Relaxed crystal structures

LiCdVO4 (Cmcm), relaxed in r2SCAN+U:
{"group": "Cmcm", "cell": {"a": 5.968, "b": 8.921, "c": 6.45}, "sites": [["Li", "4c", 0, 0.3418, 0.25], ["Cd", "4a", 0, 0, 0], ["V", "4c", 0, 0.6404, 0.25], ["O", "8f", 0, 0.2544, 0.5319], ["O", "8g", 0.2273, 0.5177, 0.25]]}
